Relaxed structures from a DFT study of interstitial H in amorphous In-Ga oxide (In:Ga = 1:1)

They can include metastable forms and reference structures, such as a clean host or a free molecule. Learned potentials proposed many of the starting structures, and made any amorphous part.

A periodic cell (Ga36HIn36O108, charge +1), relaxed in r2SCAN:
181
Lattice="13.2129 0 0 0 13.2129 0 0 0 13.2129" pbc="T T T"
In 5.655 5.789 0.011
In 8.128 8.285 0.146
O 1.994 11.025 0.148
O 11.822 11.662 0.112
O 5.751 0.194 0.242
O 12.734 3.438 0.212
Ga 13.168 5.198 0.196
O 2.718 7.904 0.154
O 8.554 12.192 0.372
In 4.696 2.09 0.518
Ga 12.697 0.101 0.631
O 2.789 0.924 0.633
O 6.319 3.608 0.635
O 10.028 7.567 0.781
O 11.16 1.151 0.886
Ga 2.854 6.267 0.95
In 0.011 10.205 1.023
In 10.105 5.47 1.067
In 3.186 9.621 1.228
O 6.783 7.142 1.261
O 1.227 5.643 1.496
Ga 2.406 12.51 1.543
Ga 6.818 0.18 1.728
O 3.547 3.509 1.656
O 8.331 1.351 1.77
O 8.758 9.598 1.823
O 4.474 6.019 1.882
O 0.518 12.206 1.905
Ga 8.895 11.392 2.006
O 0.211 1.44 2.055
In 11.888 2.856 2.087
O 8.442 4.968 2.208
O 3.818 11.483 2.167
Ga 10.224 8.598 2.347
In 2.068 2.32 2.414
In 7.39 3.183 2.422
O 1.373 9.32 2.409
O 11.504 4.892 2.484
O 11.728 9.6 2.514
O 5.685 1.449 2.577
Ga 5.546 7.427 2.608
O 4.523 8.883 2.629
O 7.356 12.085 2.91
O 10.251 12.21 2.959
Ga 4.215 4.38 3.19
O 2.507 0.399 3.334
Ga 1.101 5.334 3.323
O 0.641 3.57 3.538
O 9.93 7.277 3.552
In 9.365 0.77 3.683
O 5.998 4.231 3.686
In 0.36 0.241 3.767
O 10.93 2.132 3.8
In 8.179 6.173 3.839
In 4.754 10.635 3.785
O 2.874 5.497 3.883
O 0.078 6.582 4.133
In 4.45 0.921 4.2
O 3.476 2.822 4.244
O 6.337 7.033 4.234
In 0.652 8.633 4.197
In 11.276 10.773 4.241
O 8.372 2.669 4.307
In 11.338 5.994 4.473
O 6.482 9.777 4.551
O 9.36 10.329 4.811
O 12.798 11.985 4.915
O 9.441 5.04 5.13
In 7.499 11.533 5.087
O 5.286 12.429 5.106
Ga 10.187 3.193 5.189
O 2.382 7.697 5.229
O 12.005 8.939 5.194
O 0.263 1.433 5.507
Ga 0.324 3.261 5.456
In 6.769 3.413 5.464
O 8.647 13.168 5.499
O 11.888 4.179 5.556
O 3.904 10.301 5.63
Ga 6.484 8.326 5.656
Ga 2.764 5.958 5.779
O 1.163 10.002 5.874
O 5.167 2.101 6.032
O 1.832 4.21 6.035
O 8.283 7.811 6.004
Ga 3.557 3.222 6.099
O 4.407 4.955 6.263
Ga 2.715 9.131 6.292
Ga 9.087 9.454 6.375
Ga 0.8 11.704 6.351
O 10.384 1.863 6.565
O 11.2 6.693 6.734
Ga 4.245 11.828 6.697
O 2.445 12.597 6.665
O 7.189 4.974 6.837
O 7.579 2.136 6.949
Ga 11.922 8.418 6.957
O 7.641 10.426 6.953
In 9.073 6.193 7.09
O 5.457 7.717 7.094
Ga 8.948 0.685 7.224
In 12.251 1.167 7.316
Ga 5.613 5.869 7.386
Ga 5.976 1.252 7.619
O 13.17 3.105 7.635
O 2.418 6.138 7.614
O 10.495 9.536 7.575
O 13.024 12.451 7.673
O 2.982 2.515 7.754
In 11.845 4.749 7.752
O 4.542 0.139 7.866
O 9.857 4.455 7.902
O 2.918 8.724 8.037
Ga 2.777 0.673 8.061
O 4.933 10.759 8.076
O 0.013 8.542 8.203
O 10.206 12.769 8.219
O 7.261 13.111 8.185
In 8.131 3.472 8.447
In 1.722 4.193 8.352
Ga 1.501 7.451 8.481
Ga 4.659 9.019 8.64
O 0.171 5.66 8.845
Ga 10.413 11.02 8.769
In 6.871 11.1 8.803
O 8.321 6.856 8.957
O 9.026 1.673 9.092
O 5.854 5.393 9.145
O 6.163 2.311 9.251
O 1.877 0.391 9.591
O 12.183 1.059 9.58
O 8.809 10.509 9.638
O 6.334 9.089 9.657
In 0.112 12.449 9.785
Ga 10.408 0.774 9.909
O 3.089 4.709 9.938
O 11.747 10.949 10.003
In 4.915 3.725 10.159
In 8.502 8.473 10.223
In 7.449 0.765 10.258
Ga 7.346 5.841 10.29
O 1.393 7.598 10.324
O 1.163 10.751 10.338
O 8.447 4.241 10.359
In 13 9.185 10.39
O 11.725 4.353 10.518
O 3.874 9.141 10.456
Ga 12.787 5.947 10.603
O 11.712 7.463 10.606
O 6.693 12.108 10.874
O 1.363 2.803 11.031
O 9.439 12.968 11.121
Ga 10.091 3.938 11.179
O 10.526 2.117 11.426
In 3.12 7.27 11.372
In 2.861 10.815 11.398
O 3.789 12.689 11.378
In 12.624 2.401 11.51
O 6.278 4.681 11.545
Ga 5.569 9.117 11.466
In 2.381 1.017 11.617
Ga 2.398 4.196 11.596
O 7.982 6.937 11.64
O 3.926 2.669 11.797
O 0.919 5.437 11.837
In 8.749 11.102 11.775
O 5.175 7.352 11.886
O 9.778 9.135 11.868
O 7.7 1.791 12.054
O 7.227 9.668 12.143
O 0.271 0.485 12.161
Ga 5.355 12.151 12.189
Ga 7.539 3.567 12.364
Ga 11.213 7.931 12.411
H 11.846 11.484 12.374
O 3.459 5.384 12.619
O 12.704 9.009 12.597
O 4.705 10.43 12.604
O 9.259 4.155 12.848
O 11.666 6.082 12.9
In 9.43 0.914 13.026

A periodic cell (Ga36HIn36O108, charge +1), relaxed in HSE06:
181
Lattice="13.2129 0 0 0 13.2129 0 0 0 13.2129" pbc="T T T"
In 8.126 8.289 0.125
O 11.842 11.683 0.122
O 5.756 0.216 0.242
O 12.724 3.447 0.24
Ga 13.181 5.195 0.193
O 2.719 7.898 0.201
O 2.003 10.998 0.181
O 8.584 12.172 0.359
In 4.681 2.093 0.517
O 2.792 0.919 0.65
Ga 12.703 0.119 0.651
O 6.312 3.578 0.651
O 10.001 7.556 0.775
O 11.153 1.159 0.896
Ga 2.869 6.233 0.94
In 13.202 10.215 1.038
In 10.105 5.463 1.061
O 6.77 7.148 1.209
In 3.131 9.597 1.308
O 1.245 5.626 1.494
Ga 2.412 12.505 1.549
Ga 6.79 0.185 1.749
O 3.536 3.5 1.666
O 8.311 1.334 1.791
O 8.737 9.588 1.814
O 4.492 6.004 1.855
O 0.529 12.216 1.907
Ga 8.865 11.382 2.003
O 0.203 1.44 2.084
In 11.886 2.853 2.099
O 8.433 4.955 2.191
O 3.786 11.454 2.205
Ga 10.199 8.592 2.336
In 2.065 2.309 2.414
In 7.379 3.178 2.433
O 1.321 9.319 2.438
O 11.46 4.868 2.499
O 11.682 9.62 2.494
O 5.665 1.443 2.591
Ga 5.558 7.415 2.573
O 4.547 8.879 2.634
O 7.308 12.048 2.889
O 10.204 12.206 2.972
Ga 4.219 4.361 3.193
O 2.51 0.411 3.344
Ga 1.128 5.334 3.323
O 0.66 3.576 3.531
O 9.938 7.268 3.544
In 9.362 0.779 3.677
O 5.994 4.211 3.702
In 0.385 0.231 3.775
O 10.909 2.136 3.796
In 8.21 6.143 3.822
In 4.785 10.632 3.787
O 2.897 5.497 3.882
O 0.081 6.576 4.114
In 4.449 0.927 4.211
O 6.391 7.033 4.179
In 0.656 8.619 4.231
In 11.272 10.772 4.224
O 8.366 2.681 4.31
O 3.483 2.816 4.254
In 11.346 5.983 4.447
O 6.477 9.782 4.608
O 9.368 10.327 4.807
O 12.826 11.95 4.878
O 9.453 5.041 5.131
In 7.521 11.531 5.082
O 5.278 12.437 5.094
Ga 10.188 3.191 5.185
O 2.391 7.692 5.228
O 12.016 8.953 5.191
Ga 0.331 3.257 5.439
O 0.235 1.434 5.491
In 6.776 3.407 5.477
O 11.894 4.18 5.532
O 8.63 13.187 5.48
Ga 6.495 8.279 5.631
O 3.873 10.327 5.599
Ga 2.77 5.954 5.783
O 1.159 9.973 5.916
O 5.179 2.113 6.044
O 1.833 4.211 6.016
O 8.291 7.824 6.026
Ga 3.562 3.222 6.1
O 4.395 4.957 6.296
Ga 2.736 9.127 6.283
Ga 0.801 11.688 6.337
Ga 9.088 9.466 6.375
O 10.381 1.865 6.569
O 11.209 6.701 6.711
Ga 4.242 11.838 6.674
O 2.436 12.584 6.669
O 7.204 4.967 6.838
O 7.585 2.14 6.964
Ga 11.927 8.425 6.952
O 7.709 10.507 6.968
In 9.083 6.205 7.091
O 5.474 7.688 7.063
Ga 8.944 0.672 7.219
In 12.251 1.184 7.313
Ga 5.631 5.858 7.397
Ga 5.974 1.261 7.636
O 13.162 3.115 7.608
O 2.356 6.134 7.6
O 10.501 9.535 7.562
O 13.018 12.466 7.634
O 2.937 2.494 7.712
In 11.865 4.776 7.692
O 4.534 0.146 7.844
O 9.889 4.484 7.899
O 2.947 8.701 8.023
O 4.957 10.77 8.036
Ga 2.77 0.665 8.056
O 0.004 8.523 8.215
O 10.186 12.753 8.217
O 7.261 13.129 8.19
In 1.712 4.187 8.324
In 8.193 3.461 8.427
Ga 1.507 7.465 8.489
Ga 4.644 9.069 8.666
Ga 10.401 11.006 8.762
In 6.879 11.122 8.794
O 0.148 5.623 8.863
O 8.337 6.867 8.955
O 9.04 1.665 9.101
O 5.868 5.382 9.156
O 6.159 2.297 9.267
O 1.871 0.384 9.589
O 12.185 1.029 9.566
O 8.804 10.496 9.642
O 6.311 9.121 9.653
In 0.119 12.428 9.727
Ga 10.417 0.751 9.908
O 3.094 4.627 9.889
O 11.761 10.935 9.962
In 4.936 3.717 10.173
In 8.466 8.478 10.227
In 7.462 0.781 10.258
O 8.463 4.238 10.324
Ga 7.372 5.823 10.271
O 1.414 7.615 10.323
In 13.003 9.185 10.402
O 1.151 10.763 10.385
O 3.854 9.198 10.466
O 11.722 4.334 10.602
Ga 12.766 5.917 10.608
O 11.741 7.456 10.634
O 6.685 12.142 10.855
O 1.352 2.802 11.079
O 9.451 12.951 11.122
Ga 10.073 3.897 11.183
O 10.538 2.09 11.431
In 3.103 7.348 11.413
In 2.853 10.848 11.439
O 3.766 12.716 11.4
Ga 5.561 9.162 11.467
In 2.363 1.032 11.622
In 12.619 2.405 11.552
Ga 2.4 4.209 11.561
O 6.3 4.669 11.559
O 7.935 6.949 11.62
O 3.929 2.676 11.805
O 0.917 5.437 11.83
In 8.765 11.092 11.768
O 5.143 7.402 11.883
O 9.773 9.118 11.859
O 7.742 1.792 12.052
O 7.243 9.669 12.117
O 0.277 0.52 12.202
Ga 5.356 12.19 12.172
Ga 7.53 3.551 12.411
Ga 11.219 7.933 12.421
H 11.872 11.508 12.389
O 3.46 5.409 12.577
O 12.688 9.036 12.607
O 4.727 10.478 12.585
O 9.247 4.169 12.838
In 9.438 0.884 13.031
O 11.687 6.109 12.958
In 5.652 5.827 13.173

A periodic cell (Ga36In36O108), relaxed in r2SCAN:
180
Lattice="13.2129 0 0 0 13.2129 0 0 0 13.2129" pbc="T T T"
O 11.858 11.63 0.018
O 2.755 7.877 0.132
O 1.959 11.008 0.135
O 5.79 0.18 0.202
O 12.83 3.409 0.229
Ga 13.169 5.186 0.197
In 8.109 8.428 0.176
O 8.911 12.097 0.264
In 4.689 2.096 0.506
Ga 12.633 0.032 0.589
O 2.778 0.936 0.633
O 6.32 3.627 0.583
O 9.989 7.594 0.806
O 11.152 1.162 0.858
Ga 2.866 6.247 0.956
In 13.167 10.219 0.986
In 10.008 5.524 1.211
O 6.677 7.275 1.181
In 3.149 9.611 1.208
O 1.223 5.655 1.502
Ga 2.377 12.508 1.521
Ga 6.763 0.226 1.746
O 8.289 1.378 1.735
O 3.516 3.501 1.653
O 4.481 6.006 1.889
O 8.751 9.633 1.892
O 0.502 12.197 1.895
Ga 8.979 11.437 1.956
O 0.184 1.417 2.066
In 11.873 2.835 2.066
O 3.799 11.486 2.132
O 8.31 5.106 2.322
In 2.034 2.304 2.398
In 7.382 3.254 2.392
Ga 10.188 8.585 2.399
O 1.325 9.314 2.374
O 11.462 4.845 2.517
O 11.694 9.598 2.529
O 5.614 1.46 2.552
Ga 5.531 7.451 2.617
O 4.418 8.853 2.654
O 7.434 12.149 2.853
O 10.289 12.239 3.001
Ga 4.188 4.377 3.179
O 2.477 0.386 3.33
Ga 1.087 5.316 3.324
O 0.635 3.555 3.553
O 9.899 7.232 3.567
In 9.321 0.779 3.659
O 5.95 4.201 3.675
In 0.327 0.218 3.764
O 10.915 2.113 3.792
In 4.704 10.626 3.756
O 2.854 5.485 3.896
In 8.116 6.175 4.1
O 0.06 6.573 4.115
In 4.406 0.926 4.2
In 0.633 8.623 4.166
O 8.347 2.676 4.266
O 3.444 2.813 4.26
O 6.29 7.138 4.258
In 11.272 10.772 4.261
O 6.483 9.824 4.434
In 11.335 5.98 4.491
O 9.357 10.404 4.879
In 7.477 11.553 5.047
O 12.77 11.996 4.967
O 5.246 12.428 5.068
Ga 10.199 3.188 5.168
O 9.533 4.995 5.156
O 2.341 7.678 5.234
O 12.001 8.917 5.186
In 6.766 3.417 5.446
O 8.554 0.019 5.483
O 0.244 1.399 5.524
Ga 0.33 3.227 5.478
O 11.92 4.166 5.583
O 3.93 10.27 5.628
Ga 6.493 8.477 5.701
Ga 2.752 5.944 5.789
O 1.164 10.01 5.838
O 5.176 2.097 6.032
O 8.308 7.834 5.984
Ga 3.562 3.212 6.114
O 1.828 4.186 6.063
O 4.389 4.947 6.287
Ga 2.704 9.124 6.263
O 7.211 5.28 6.359
Ga 9.066 9.483 6.41
Ga 0.782 11.689 6.389
O 10.367 1.897 6.569
Ga 4.23 11.831 6.679
O 2.427 12.589 6.668
O 11.175 6.692 6.772
O 7.453 10.274 6.868
O 7.566 2.268 7.006
Ga 11.902 8.418 6.954
O 5.438 7.745 7.093
Ga 8.929 0.727 7.212
In 9.058 6.255 7.179
In 12.214 1.1 7.319
Ga 5.699 5.896 7.255
O 10.528 9.608 7.529
Ga 5.989 1.252 7.63
O 2.395 6.138 7.619
O 13.145 3.054 7.659
In 11.789 4.683 7.75
O 4.537 0.15 7.833
O 2.987 2.508 7.778
O 13.022 12.393 7.75
O 9.773 4.501 8
O 2.871 8.743 8.02
Ga 2.774 0.659 8.071
O 4.872 10.784 8.075
O 10.266 12.834 8.127
O 7.29 13.105 8.079
O 13.189 8.551 8.221
In 1.712 4.171 8.362
Ga 1.478 7.468 8.451
In 8.069 3.483 8.611
Ga 4.606 9.043 8.634
Ga 10.367 11.089 8.723
O 0.145 5.611 8.8
In 6.835 11.095 8.795
O 6.233 5.084 8.893
O 8.323 6.988 9.03
O 8.995 1.665 9.111
O 6.168 2.218 9.312
O 8.786 10.537 9.488
O 1.88 0.36 9.6
O 12.195 1.082 9.592
O 6.242 9.096 9.613
Ga 10.422 0.886 9.941
O 3.162 4.741 9.927
In 0.083 12.472 9.887
In 4.966 3.714 10.114
O 11.598 10.977 10.118
In 7.482 0.646 10.283
Ga 7.474 5.893 10.331
O 1.35 7.537 10.3
In 8.386 8.667 10.36
In 12.962 9.146 10.427
O 1.085 10.727 10.351
O 8.539 4.271 10.504
O 3.796 9.139 10.461
O 11.78 4.361 10.592
Ga 12.874 5.944 10.566
O 11.733 7.397 10.634
O 6.433 12.162 10.677
O 1.394 2.829 10.954
O 9.52 12.959 11.067
In 3.097 7.239 11.347
Ga 10.176 4.01 11.354
In 2.818 10.8 11.398
O 10.552 2.163 11.463
In 12.665 2.424 11.515
O 6.289 4.724 11.48
Ga 5.54 9.099 11.451
O 3.717 12.665 11.463
In 2.383 1.03 11.61
Ga 2.456 4.183 11.587
O 8.066 6.942 11.725
O 5.169 7.287 11.722
O 3.931 2.679 11.782
O 0.952 5.43 11.852
O 9.902 9.129 11.89
O 7.719 1.798 12.016
O 7.23 9.609 11.998
In 10.245 11.178 11.982
O 0.277 0.496 12.135
Ga 5.349 12.117 12.16
Ga 7.562 3.585 12.317
Ga 11.219 7.818 12.448
O 3.481 5.368 12.631
O 12.709 8.914 12.618
O 4.693 10.402 12.608
In 9.398 0.93 13.022
O 9.261 4.12 12.995
O 11.607 6.008 12.991
In 5.672 5.839 13.182

A periodic cell (Ga36In36O108), relaxed in HSE06:
180
Lattice="13.2129 0 0 0 13.2129 0 0 0 13.2129" pbc="T T T"
O 11.851 11.635 0.025
O 5.785 0.198 0.201
Ga 13.187 5.181 0.194
O 2.752 7.876 0.183
In 8.113 8.417 0.159
O 1.966 10.982 0.172
O 12.814 3.417 0.253
O 8.919 12.079 0.272
In 4.679 2.095 0.5
Ga 12.627 0.034 0.594
O 2.781 0.93 0.646
O 6.316 3.595 0.586
O 9.968 7.575 0.809
O 11.147 1.165 0.866
Ga 2.876 6.216 0.943
In 13.14 10.231 1.004
O 6.688 7.246 1.137
In 10.025 5.506 1.187
In 3.091 9.589 1.296
O 1.241 5.636 1.501
Ga 2.38 12.506 1.529
O 3.511 3.491 1.659
Ga 6.741 0.209 1.756
O 8.274 1.344 1.757
O 4.493 5.992 1.859
O 8.718 9.609 1.883
O 0.504 12.208 1.889
Ga 8.934 11.415 1.963
O 0.181 1.42 2.093
In 11.874 2.828 2.077
O 3.762 11.458 2.176
O 8.332 5.053 2.288
In 2.032 2.296 2.391
In 7.367 3.226 2.39
Ga 10.157 8.576 2.399
O 1.275 9.316 2.413
O 11.433 4.824 2.526
O 11.643 9.613 2.509
O 5.602 1.449 2.555
Ga 5.544 7.432 2.56
O 4.477 8.865 2.646
O 7.359 12.085 2.836
O 10.231 12.23 3.01
Ga 4.193 4.356 3.182
O 2.482 0.401 3.335
Ga 1.113 5.316 3.326
O 0.657 3.56 3.549
O 9.901 7.219 3.57
In 9.328 0.789 3.656
O 5.953 4.179 3.676
In 0.353 0.215 3.77
O 10.903 2.118 3.79
In 4.75 10.633 3.761
O 2.878 5.487 3.892
In 8.155 6.11 4.042
O 0.068 6.565 4.108
In 4.411 0.935 4.2
O 6.357 7.1 4.171
In 0.636 8.611 4.211
In 11.267 10.772 4.241
O 8.344 2.683 4.261
O 3.456 2.81 4.266
In 11.345 5.968 4.468
O 6.462 9.819 4.557
O 9.361 10.369 4.835
O 12.81 11.954 4.917
In 7.508 11.555 5.06
O 5.249 12.446 5.054
Ga 10.203 3.182 5.169
O 9.544 4.991 5.152
O 2.369 7.684 5.224
O 12.005 8.923 5.182
In 6.78 3.411 5.449
O 8.561 0.037 5.467
O 0.219 1.403 5.51
Ga 0.333 3.227 5.464
O 11.924 4.168 5.564
Ga 6.488 8.34 5.63
O 3.847 10.339 5.575
Ga 2.756 5.947 5.789
O 1.135 9.965 5.914
O 5.189 2.118 6.04
O 1.829 4.192 6.04
O 8.297 7.866 6.023
Ga 3.566 3.214 6.112
O 4.372 4.951 6.316
Ga 2.724 9.13 6.257
O 7.216 5.269 6.361
Ga 9.068 9.513 6.405
Ga 0.782 11.675 6.377
O 10.37 1.895 6.575
Ga 4.227 11.854 6.652
O 2.413 12.585 6.674
O 11.176 6.701 6.756
O 7.617 10.49 6.925
O 7.576 2.278 7.012
O 5.45 7.706 7.039
Ga 11.903 8.427 6.953
Ga 8.928 0.715 7.213
In 9.059 6.272 7.17
In 12.22 1.126 7.321
Ga 5.708 5.878 7.266
O 10.536 9.616 7.518
Ga 5.987 1.269 7.641
O 13.135 3.072 7.633
O 2.324 6.145 7.598
O 2.94 2.495 7.736
In 11.796 4.713 7.704
O 13.01 12.412 7.712
O 4.527 0.168 7.809
O 9.791 4.529 7.992
O 2.908 8.726 8.007
O 4.917 10.798 8.014
Ga 2.763 0.659 8.065
O 10.241 12.818 8.147
O 7.289 13.148 8.102
O 13.176 8.533 8.24
In 1.699 4.178 8.327
Ga 1.486 7.494 8.463
In 8.114 3.475 8.593
Ga 4.586 9.119 8.674
Ga 10.349 11.072 8.732
O 0.119 5.577 8.827
In 6.861 11.128 8.802
O 6.24 5.093 8.906
O 8.341 6.996 9.023
O 9.016 1.669 9.124
O 6.169 2.232 9.315
O 8.792 10.524 9.536
O 1.873 0.361 9.597
O 12.198 1.056 9.581
O 6.224 9.131 9.613
In 0.089 12.454 9.83
Ga 10.431 0.849 9.936
O 3.16 4.665 9.876
In 4.98 3.713 10.126
O 11.606 10.968 10.106
In 7.494 0.676 10.281
Ga 7.497 5.881 10.304
O 1.376 7.561 10.303
In 8.38 8.662 10.364
In 12.968 9.149 10.442
O 1.08 10.738 10.385
O 8.538 4.26 10.479
O 3.777 9.2 10.475
Ga 12.842 5.915 10.579
O 11.774 4.343 10.664
O 11.758 7.399 10.665
O 6.429 12.207 10.663
O 1.379 2.82 11.015
O 9.532 12.943 11.081
Ga 10.152 3.955 11.339
In 3.078 7.319 11.39
In 2.805 10.83 11.446
O 10.564 2.13 11.466
O 6.301 4.719 11.489
Ga 5.541 9.141 11.458
O 3.695 12.688 11.475
In 2.364 1.039 11.616
In 12.657 2.416 11.558
Ga 2.456 4.193 11.552
O 8.031 6.95 11.696
O 5.132 7.337 11.73
O 3.934 2.687 11.786
O 0.95 5.431 11.843
O 9.908 9.121 11.904
O 7.754 1.798 12.019
O 7.241 9.598 11.996
In 10.252 11.165 11.984
Ga 5.344 12.154 12.141
O 0.278 0.515 12.169
Ga 7.555 3.575 12.341
Ga 11.235 7.829 12.468
O 3.477 5.393 12.588
O 12.71 8.939 12.63
O 4.713 10.448 12.588
In 9.403 0.894 13.03
O 9.255 4.132 12.971
O 11.643 6.045 13.042
In 5.663 5.863 13.131

A periodic cell (Ga36HIn36O108, charge +1), relaxed in r2SCAN:
181
Lattice="13.2129 0 0 0 13.2129 0 0 0 13.2129" pbc="T T T"
O 11.871 11.643 0.042
O 2.747 7.886 0.134
O 1.972 11.005 0.13
O 5.758 0.208 0.213
O 12.831 3.403 0.229
Ga 13.183 5.177 0.196
In 8.184 8.361 0.181
O 8.864 12.016 0.223
In 4.677 2.118 0.513
Ga 12.647 0.051 0.603
O 2.78 0.94 0.625
O 6.316 3.623 0.582
O 10.043 7.571 0.829
O 11.138 1.15 0.873
Ga 2.862 6.259 0.967
In 13.172 10.225 0.996
O 6.694 7.273 1.147
In 10.041 5.496 1.221
In 3.132 9.609 1.233
O 1.222 5.656 1.505
Ga 2.388 12.52 1.529
O 8.275 1.331 1.74
O 3.518 3.517 1.662
Ga 6.727 0.21 1.768
O 4.487 6.021 1.888
O 8.742 9.59 1.881
Ga 8.927 11.405 1.947
O 0.519 12.195 1.901
O 0.19 1.413 2.061
In 11.877 2.826 2.072
O 3.807 11.489 2.128
O 8.319 5.073 2.296
In 2.038 2.314 2.403
In 7.374 3.225 2.391
Ga 10.195 8.576 2.431
O 1.319 9.307 2.379
O 11.481 4.835 2.534
O 11.696 9.596 2.535
O 5.615 1.47 2.572
Ga 5.548 7.462 2.588
O 4.463 8.881 2.635
O 7.359 12.078 2.831
O 10.236 12.219 2.979
Ga 4.193 4.381 3.196
O 2.488 0.397 3.328
Ga 1.085 5.315 3.328
O 0.639 3.552 3.556
O 9.89 7.209 3.574
In 9.332 0.776 3.661
O 5.963 4.205 3.678
In 0.343 0.222 3.771
O 10.925 2.102 3.8
In 4.731 10.646 3.757
O 2.854 5.491 3.894
In 8.113 6.126 4.07
O 0.059 6.572 4.121
In 4.407 0.932 4.219
O 6.301 7.116 4.226
In 0.616 8.623 4.173
O 8.35 2.665 4.263
O 3.451 2.822 4.268
In 11.267 10.785 4.253
In 11.339 5.975 4.507
O 6.474 9.815 4.501
O 9.353 10.371 4.842
O 12.763 12.005 4.962
In 7.487 11.549 5.065
O 5.259 12.437 5.079
Ga 10.211 3.176 5.178
O 9.528 4.981 5.157
O 2.34 7.685 5.226
O 11.982 8.921 5.189
In 6.77 3.399 5.448
O 8.56 0.019 5.487
O 0.257 1.4 5.528
Ga 0.335 3.228 5.483
O 11.919 4.157 5.59
O 3.902 10.299 5.611
Ga 6.486 8.403 5.667
Ga 2.745 5.951 5.787
O 1.142 10.009 5.842
O 8.293 7.836 5.997
O 5.172 2.099 6.05
Ga 3.56 3.221 6.122
O 1.829 4.192 6.066
Ga 2.695 9.138 6.249
O 4.386 4.955 6.283
O 7.201 5.268 6.361
Ga 9.075 9.478 6.393
Ga 0.776 11.692 6.388
O 10.369 1.887 6.578
Ga 4.231 11.832 6.682
O 2.423 12.591 6.676
O 11.179 6.685 6.766
O 7.551 10.369 6.916
O 7.564 2.255 7.018
Ga 11.899 8.414 6.955
In 9.066 6.225 7.137
O 5.455 7.74 7.109
Ga 8.931 0.723 7.22
In 12.222 1.106 7.32
Ga 5.691 5.881 7.261
Ga 5.978 1.257 7.65
O 2.401 6.143 7.621
O 10.511 9.582 7.555
O 13.155 3.053 7.663
O 13.001 12.388 7.744
O 3 2.519 7.792
In 11.795 4.675 7.765
O 4.534 0.141 7.851
O 9.778 4.483 7.986
O 2.884 8.749 8.004
Ga 2.771 0.668 8.071
O 4.913 10.77 8.061
O 10.247 12.822 8.139
O 7.281 13.117 8.133
O 13.191 8.55 8.216
In 1.715 4.178 8.37
Ga 1.49 7.479 8.445
In 8.081 3.475 8.615
Ga 4.628 9.031 8.605
Ga 10.363 11.084 8.72
O 0.148 5.616 8.803
In 6.858 11.106 8.802
O 6.218 5.091 8.904
O 8.336 6.946 8.997
O 9 1.664 9.126
O 6.165 2.218 9.333
O 1.859 0.385 9.592
O 12.192 1.083 9.592
O 8.801 10.546 9.565
O 6.276 9.104 9.656
O 3.168 4.768 9.938
In 0.084 12.477 9.87
Ga 10.425 0.89 9.956
In 4.958 3.717 10.12
O 11.601 10.961 10.115
In 7.487 0.645 10.296
Ga 7.447 5.891 10.314
O 1.349 7.549 10.295
In 8.488 8.619 10.255
O 1.083 10.732 10.331
O 3.784 9.133 10.428
In 12.971 9.142 10.408
O 8.533 4.291 10.499
O 11.772 4.362 10.575
Ga 12.864 5.943 10.565
O 11.722 7.403 10.635
O 6.521 12.107 10.791
O 1.385 2.849 10.94
O 9.546 12.95 11.088
Ga 10.172 4.008 11.345
In 3.081 7.228 11.351
Ga 5.477 9.108 11.41
In 2.8 10.795 11.389
O 3.688 12.68 11.401
O 10.548 2.166 11.475
In 12.66 2.43 11.509
O 6.293 4.742 11.488
In 2.36 1.049 11.605
Ga 2.453 4.191 11.586
O 7.99 7.058 11.655
O 3.92 2.691 11.784
O 0.955 5.443 11.848
O 5.16 7.32 11.755
O 9.866 9.109 11.916
O 7.727 1.794 12.027
In 10.321 11.163 11.972
O 0.273 0.507 12.14
O 7.227 9.667 12.066
H 7.363 10.63 12.075
Ga 5.278 12.189 12.157
Ga 7.562 3.583 12.322
Ga 11.246 7.81 12.458
O 3.478 5.378 12.637
O 12.696 8.947 12.605
O 4.71 10.43 12.561
In 9.391 0.885 13.033
O 9.251 4.158 12.975
O 11.621 5.994 12.975
In 5.647 5.827 13.189
